Relaxed crystal structures

AcSn2Br7 (P21/m), relaxed in r2SCAN+rVV10:
{"group": "P2_1/m", "cell": {"a": 8.157, "b": 4.609, "c": 17.244, "beta": 103.28}, "sites": [["Ac", "2e", 0.4351, 0.75, 0.3582], ["Sn", "2e", 0.2465, 0.25, 0.038], ["Sn", "2e", 0.8566, 0.25, 0.2465], ["Br", "2e", 0.6654, 0.25, 0.0471], ["Br", "2e", 0.0275, 0.75, 0.0917], ["Br", "2e", 0.6027, 0.75, 0.2061], ["Br", "2e", 0.2773, 0.25, 0.2422], ["Br", "2e", 0.034, 0.75, 0.3388], ["Br", "2e", 0.7184, 0.25, 0.3817], ["Br", "2e", 0.3262, 0.25, 0.4627]]}

AcSn2Br7 (P21/m), relaxed in r2SCAN+rVV10:
{"group": "P2_1/m", "cell": {"a": 8.101, "b": 4.667, "c": 16.859, "beta": 102.25}, "sites": [["Ac", "2e", 0.877, 0.25, 0.2237], ["Sn", "2e", 0.2718, 0.25, 0.0627], ["Sn", "2e", 0.4764, 0.75, 0.383], ["Br", "2e", 0.6624, 0.25, 0.0377], ["Br", "2e", 0.011, 0.75, 0.0914], ["Br", "2e", 0.6034, 0.75, 0.1898], ["Br", "2e", 0.2685, 0.25, 0.2339], ["Br", "2e", 0.0257, 0.75, 0.3331], ["Br", "2e", 0.7056, 0.25, 0.373], ["Br", "2e", 0.32, 0.25, 0.4619]]}

AcSn2Br7 (P21), relaxed in r2SCAN+rVV10:
{"group": "P2_1", "cell": {"a": 8.148, "b": 4.65, "c": 17.137, "beta": 102.75}, "sites": [["Ac", "2a", 0.4363, 0.75, 0.3583], ["Sn", "2a", 0.2463, 0.2652, 0.0381], ["Sn", "2a", 0.8599, 0.3193, 0.2456], ["Br", "2a", 0.6638, 0.2517, 0.0456], ["Br", "2a", 0.0254, 0.7466, 0.0925], ["Br", "2a", 0.604, 0.7497, 0.2049], ["Br", "2a", 0.2802, 0.25, 0.2425], ["Br", "2a", 0.0359, 0.7576, 0.3406], ["Br", "2a", 0.7175, 0.2542, 0.3805], ["Br", "2a", 0.3269, 0.2504, 0.4632]]}

AcSn2Br7 (P21), relaxed in r2SCAN+rVV10:
{"group": "P2_1", "cell": {"a": 11.352, "b": 4.563, "c": 14.224, "beta": 108.05}, "sites": [["Ac", "2a", 0.0039, 0.25, 0.1711], ["Sn", "2a", 0.3493, 0.7022, 0.3978], ["Sn", "2a", 0.6516, 0.8234, 0.2223], ["Br", "2a", 0.1184, 0.7529, 0.073], ["Br", "2a", 0.0897, 0.7436, 0.3386], ["Br", "2a", 0.8007, 0.753, 0.0965], ["Br", "2a", 0.3065, 0.2498, 0.2553], ["Br", "2a", 0.8389, 0.2429, 0.3144], ["Br", "2a", 0.3464, 0.2546, 0.5363], ["Br", "2a", 0.5298, 0.2572, 0.1053]]}

AcSn2Br7 (P21/m), relaxed in r2SCAN+rVV10:
{"group": "P2_1/m", "cell": {"a": 8.235, "b": 4.525, "c": 17.753, "beta": 91.85}, "sites": [["Ac", "2e", 0.4887, 0.75, 0.3622], ["Sn", "2e", 0.7567, 0.75, 0.0223], ["Sn", "2e", 0.9717, 0.25, 0.2682], ["Br", "2e", 0.3694, 0.75, 0.0645], ["Br", "2e", -0.0029, 0.25, 0.0847], ["Br", "2e", 0.7361, 0.75, 0.2199], ["Br", "2e", 0.376, 0.25, 0.2502], ["Br", "2e", 0.0987, 0.75, 0.3575], ["Br", "2e", 0.7584, 0.25, 0.3887], ["Br", "2e", 0.3455, 0.25, 0.4647]]}

AcSn2IBr6 (P21/m), relaxed in r2SCAN+rVV10:
{"group": "P2_1/m", "cell": {"a": 8.36, "b": 4.594, "c": 18.388, "beta": 109.43}, "sites": [["Ac", "2e", 0.4042, 0.75, 0.3612], ["Sn", "2e", 0.2449, 0.25, 0.0362], ["Sn", "2e", 0.812, 0.25, 0.2641], ["I", "2e", 0.6886, 0.25, 0.0659], ["Br", "2e", 0.061, 0.75, 0.0849], ["Br", "2e", 0.5481, 0.75, 0.2158], ["Br", "2e", 0.222, 0.25, 0.2496], ["Br", "2e", 0.0073, 0.75, 0.35], ["Br", "2e", 0.6901, 0.25, 0.3887], ["Br", "2e", 0.3246, 0.25, 0.4633]]}

AcSn2Br7 (P21/m), relaxed in r2SCAN+rVV10:
{"group": "P2_1/m", "cell": {"a": 8.241, "b": 4.515, "c": 17.27, "beta": 97.21}, "sites": [["Ac", "2e", 0.4602, 0.75, 0.3585], ["Sn", "2e", 0.7723, 0.25, 0.0297], ["Sn", "2e", 0.9169, 0.25, 0.254], ["Br", "2e", 0.3778, 0.25, 0.0503], ["Br", "2e", 0.0379, 0.75, 0.0917], ["Br", "2e", 0.6686, 0.75, 0.2063], ["Br", "2e", 0.3224, 0.25, 0.248], ["Br", "2e", 0.063, 0.75, 0.3466], ["Br", "2e", 0.7387, 0.25, 0.3812], ["Br", "2e", 0.3349, 0.25, 0.4653]]}

AcSn2Br7 (Pm), relaxed in r2SCAN+rVV10:
{"group": "Pm", "cell": {"a": 8.205, "b": 4.542, "c": 17.53, "beta": 104.85}, "sites": [["Ac", "1b", 0.435, 0.5, 0.358], ["Ac", "1a", 0.8548, 0, 0.2087], ["Sn", "1a", 0.265, 0, 0.0392], ["Sn", "1a", 0.5792, 0, 0.6184], ["Sn", "1b", 0.1552, 0.5, 0.7351], ["Sn", "1b", 0.6799, 0.5, 0.892], ["Br", "1a", 0.6035, 0, 0.0366], ["Br", "1b", -0.0346, 0.5, 0.106], ["Br", "1b", 0.5731, 0.5, 0.1962], ["Br", "1a", 0.2621, 0, 0.2381], ["Br", "1b", 0.0223, 0.5, 0.3293], ["Br", "1a", 0.7061, 0, 0.3666], ["Br", "1a", 0.3246, 0, 0.4579], ["Br", "1b", 0.2643, 0.5, 0.9439], ["Br", "1a", 0.9167, 0, 0.9177], ["Br", "1a", 0.4346, 0, 0.8057], ["Br", "1b", 0.757, 0.5, 0.7488], ["Br", "1a", 0.9909, 0, 0.6477], ["Br", "1b", 0.318, 0.5, 0.6175], ["Br", "1b", 0.6853, 0.5, 0.5298]]}
